Relaxed structures: Ti10Sn7

In Ti10Sn7, one Ti atom in 20 (14-fold site) was replaced by V or Mo. All runs used one cell of 34 atoms, in which the atoms and the lattice relaxed.

Ti10Sn7 (P-31m), relaxed in PBEsol (our DFT code):
{"group": "P-31m", "cell": {"a": 8.127, "c": 5.532}, "sites": [["Sn", "1a", 0, 0, 0], ["Sn", "6k", 0, 0.3862, 0.2417], ["Ti", "2c", "1/3", "2/3", 0], ["Ti", "2d", "1/3", "2/3", 0.5], ["Ti", "6k", 0, 0.2699, 0.7275]]}

Ti10Sn7 (P-31m), relaxed in SG4 (VASP):
{"group": "P-31m", "cell": {"a": 8.131, "c": 5.537}, "sites": [["Sn", "1a", 0, 0, 0], ["Sn", "6k", 0, 0.3866, 0.759], ["Ti", "2c", "1/3", "2/3", 0], ["Ti", "2d", "1/3", "2/3", 0.5], ["Ti", "6k", 0, 0.2693, 0.2736]]}

Ti10Sn7 (P-31m), relaxed in r2SCAN+SOC (our DFT code):
{"group": "P-31m", "cell": {"a": 8.196, "c": 5.578}, "sites": [["Sn", "1a", 0, 0, 0], ["Sn", "6k", 0, 0.3864, 0.7566], ["Ti", "2c", "1/3", "2/3", 0], ["Ti", "2d", "1/3", "2/3", 0.5], ["Ti", "6k", 0, 0.2705, 0.2692]]}

Ti10Sn7 (P-31m), relaxed in HSE06 (our DFT code):
{"group": "P-31m", "cell": {"a": 8.161, "c": 5.552}, "sites": [["Sn", "1a", 0, 0, 0], ["Sn", "6k", 0, 0.3873, 0.2425], ["Ti", "2c", "1/3", "2/3", 0], ["Ti", "2d", "1/3", "2/3", 0.5], ["Ti", "6k", 0, 0.2693, 0.7291]]}

V substituting for Ti (14-fold site) in Ti10Sn7 (P-31m), 1 in 20, relaxed in r2SCAN (our DFT code):
{"group": "P312", "cell": {"a": 8.18, "c": 11.129}, "sites": [["Sn", "2g", 0, 0, 0.2508], ["Sn", "6l", 0.0008, 0.3868, 0.6294], ["Sn", "6l", 0.0012, 0.3881, 0.1268], ["Ti", "1d", "1/3", "2/3", 0.5], ["Ti", "1e", "2/3", "1/3", 0], ["Ti", "1f", "2/3", "1/3", 0.5], ["Ti", "2h", "1/3", "2/3", 0.2452], ["Ti", "2i", "2/3", "1/3", 0.2492], ["Ti", "6l", 0, 0.2709, 0.3851], ["Ti", "6l", 0.0006, 0.2691, 0.8861], ["V", "1c", "1/3", "2/3", 0]]}

V substituting for Ti (14-fold site) in Ti10Sn7 (P-31m), 1 in 20, relaxed in PBEsol (our DFT code):
{"group": "P312", "cell": {"a": 8.112, "c": 11.035}, "sites": [["Sn", "2g", 0, 0, 0.2509], ["Sn", "6l", 0.0007, 0.3863, 0.6301], ["Sn", "6l", 0.0015, 0.3879, 0.1274], ["Ti", "1d", "1/3", "2/3", 0.5], ["Ti", "1e", "2/3", "1/3", 0], ["Ti", "1f", "2/3", "1/3", 0.5], ["Ti", "2h", "1/3", "2/3", 0.2455], ["Ti", "2i", "2/3", "1/3", 0.2492], ["Ti", "6l", 0.0001, 0.2708, 0.3863], ["Ti", "6l", 0.0003, 0.2687, 0.8871], ["V", "1c", "1/3", "2/3", 0]]}

V substituting for Ti (14-fold site) in Ti10Sn7 (P-31m), 1 in 20, relaxed in SG4 (VASP):
{"group": "P312", "cell": {"a": 8.116, "c": 11.044}, "sites": [["Sn", "2g", 0, 0, 0.2509], ["Sn", "6l", 0.0007, 0.3867, 0.6304], ["Sn", "6l", 0.0015, 0.3883, 0.1277], ["Ti", "1d", "1/3", "2/3", 0.5], ["Ti", "1e", "2/3", "1/3", 0], ["Ti", "1f", "2/3", "1/3", 0.5], ["Ti", "2h", "1/3", "2/3", 0.2456], ["Ti", "2i", "2/3", "1/3", 0.2492], ["Ti", "6l", 0, 0.2702, 0.3869], ["Ti", "6l", 0.0003, 0.2681, 0.8876], ["V", "1c", "1/3", "2/3", 0]]}

V substituting for Ti (14-fold site) in Ti10Sn7 (P-31m), 1 in 20, relaxed in r2SCAN+SOC (our DFT code):
{"group": "P312", "cell": {"a": 8.179, "c": 11.126}, "sites": [["Sn", "2g", 0, 0, 0.2508], ["Sn", "6l", 0.0008, 0.3867, 0.6293], ["Sn", "6l", 0.0012, 0.3881, 0.1267], ["Ti", "1d", "1/3", "2/3", 0.5], ["Ti", "1e", "2/3", "1/3", 0], ["Ti", "1f", "2/3", "1/3", 0.5], ["Ti", "2h", "1/3", "2/3", 0.2452], ["Ti", "2i", "2/3", "1/3", 0.2492], ["Ti", "6l", 0, 0.2711, 0.3849], ["Ti", "6l", 0.0006, 0.2692, 0.8859], ["V", "1c", "1/3", "2/3", 0]]}

V substituting for Ti (14-fold site) in Ti10Sn7 (P-31m), 1 in 20, relaxed in HSE06 (our DFT code):
{"group": "P312", "cell": {"a": 8.144, "c": 11.074}, "sites": [["Sn", "2g", 0, 0, 0.25], ["Sn", "6l", 0.0008, 0.3882, 0.1275], ["Sn", "6l", 0.0009, 0.3882, 0.6298], ["Ti", "1d", "1/3", "2/3", 0.5], ["Ti", "1e", "2/3", "1/3", 0], ["Ti", "1f", "2/3", "1/3", 0.5], ["Ti", "2h", "1/3", "2/3", 0.2448], ["Ti", "2i", "2/3", "1/3", 0.2492], ["Ti", "6l", 0.001, 0.2691, 0.8867], ["Ti", "6l", 0.2689, 0, 0.3863], ["V", "1c", "1/3", "2/3", 0]]}

Mo substituting for Ti (14-fold site) in Ti10Sn7 (P-31m), 1 in 20, relaxed in r2SCAN (our DFT code):
{"group": "P312", "cell": {"a": 8.182, "c": 11.137}, "sites": [["Mo", "1c", "1/3", "2/3", 0], ["Sn", "2g", 0, 0, 0.2504], ["Sn", "6l", 0.0009, 0.387, 0.6295], ["Sn", "6l", 0.3875, 0.0014, 0.1279], ["Ti", "1d", "1/3", "2/3", 0.5], ["Ti", "1e", "2/3", "1/3", 0], ["Ti", "1f", "2/3", "1/3", 0.5], ["Ti", "2h", "1/3", "2/3", 0.2453], ["Ti", "2i", "2/3", "1/3", 0.2497], ["Ti", "6l", 0.0002, 0.2703, 0.3858], ["Ti", "6l", 0.0022, 0.2697, 0.8872]]}

Mo substituting for Ti (14-fold site) in Ti10Sn7 (P-31m), 1 in 20, relaxed in PBEsol (our DFT code):
{"group": "P312", "cell": {"a": 8.113, "c": 11.044}, "sites": [["Mo", "1c", "1/3", "2/3", 0], ["Sn", "2g", 0, 0, 0.2501], ["Sn", "6l", 0.0009, 0.3868, 0.63], ["Sn", "6l", 0.3869, 0.0014, 0.1287], ["Ti", "1d", "1/3", "2/3", 0.5], ["Ti", "1e", "2/3", "1/3", 0], ["Ti", "1f", "2/3", "1/3", 0.5], ["Ti", "2h", "1/3", "2/3", 0.2452], ["Ti", "2i", "2/3", "1/3", 0.2499], ["Ti", "6l", 0.0001, 0.2699, 0.387], ["Ti", "6l", 0.0022, 0.2703, 0.888]]}

Mo substituting for Ti (14-fold site) in Ti10Sn7 (P-31m), 1 in 20, relaxed in SG4 (VASP):
{"group": "P312", "cell": {"a": 8.117, "c": 11.054}, "sites": [["Mo", "1c", "1/3", "2/3", 0], ["Sn", "2g", 0, 0, 0.2501], ["Sn", "6l", 0.001, 0.3871, 0.6303], ["Sn", "6l", 0.3873, 0.0013, 0.1289], ["Ti", "1d", "1/3", "2/3", 0.5], ["Ti", "1e", "2/3", "1/3", 0], ["Ti", "1f", "2/3", "1/3", 0.5], ["Ti", "2h", "1/3", "2/3", 0.2453], ["Ti", "2i", "2/3", "1/3", 0.2498], ["Ti", "6l", 0.0001, 0.2694, 0.3875], ["Ti", "6l", 0.0021, 0.2696, 0.8885]]}

Mo substituting for Ti (14-fold site) in Ti10Sn7 (P-31m), 1 in 20, relaxed in r2SCAN+SOC (our DFT code):
{"group": "P312", "cell": {"a": 8.18, "c": 11.134}, "sites": [["Mo", "1c", "1/3", "2/3", 0], ["Sn", "2g", 0, 0, 0.2505], ["Sn", "6l", 0.0008, 0.387, 0.6294], ["Sn", "6l", 0.3875, 0.0014, 0.1278], ["Ti", "1d", "1/3", "2/3", 0.5], ["Ti", "1e", "2/3", "1/3", 0], ["Ti", "1f", "2/3", "1/3", 0.5], ["Ti", "2h", "1/3", "2/3", 0.2454], ["Ti", "2i", "2/3", "1/3", 0.2497], ["Ti", "6l", 0.0002, 0.2705, 0.3856], ["Ti", "6l", 0.0022, 0.2697, 0.8871]]}

Mo substituting for Ti (14-fold site) in Ti10Sn7 (P-31m), 1 in 20, relaxed in HSE06 (our DFT code):
{"group": "P312", "cell": {"a": 8.144, "c": 11.084}, "sites": [["Mo", "1c", "1/3", "2/3", 0], ["Sn", "2g", 0, 0, 0.2502], ["Sn", "6l", 0.0005, 0.388, 0.6299], ["Sn", "6l", 0.3881, 0.0009, 0.1284], ["Ti", "1d", "1/3", "2/3", 0.5], ["Ti", "1e", "2/3", "1/3", 0], ["Ti", "1f", "2/3", "1/3", 0.5], ["Ti", "2h", "1/3", "2/3", 0.2464], ["Ti", "2i", "2/3", "1/3", 0.2493], ["Ti", "6l", 0.0004, 0.2687, 0.387], ["Ti", "6l", 0.0018, 0.2682, 0.8881]]}
